Relaxed structures: bilayer AuBr

The layers stand free in vacuum.

One layer alone (2 Au and 2 Br atoms), relaxed in r2SCAN+rVV10:
4
Lattice="4.1379 0 0 0 4.1379 0 0 0 25.92" pbc="T T F"
Br 0 2.069 14.132
Au 1.034 1.034 16.14
Au 3.103 3.103 16.14
Br 2.069 0 18.147
